Relaxed crystal structures

Sn4As3 (R-3m), relaxed in PBEsol:
{"group": "R-3m", "cell": {"a": 4.083, "c": 35.86}, "sites": [["Sn", "6c", 0, 0, 0.1359], ["Sn", "6c", 0, 0, 0.2887], ["As", "3a", 0, 0, 0], ["As", "6c", 0, 0, 0.4292]]}
